Relaxed crystal structures

Ga2Ti2O7 (P-1), relaxed in r2SCAN:
{"group": "P-1", "cell": {"a": 5.549, "b": 6.986, "c": 6.773, "alpha": 64.8, "beta": 103.92, "gamma": 108.48}, "sites": [["Ti", "2i", 0.2224, 0.1007, 0.119], ["Ga", "2i", 0.2231, 0.5885, 0.1357], ["Ti", "2i", 0.7054, 0.2432, 0.4048], ["Ga", "2i", 0.6874, 0.7413, 0.4029], ["O", "2i", 0.0969, 0.8497, 0.0287], ["O", "2i", 0.5805, 0.738, 0.1133], ["O", "2i", 0.8616, 0.4158, 0.1608], ["O", "2i", 0.332, 0.2992, 0.2755], ["O", "2i", 0.5285, 0.9861, 0.325], ["O", "2i", 0.0399, 0.8736, 0.3988], ["O", "2i", 0.2896, 0.5648, 0.4471]]}
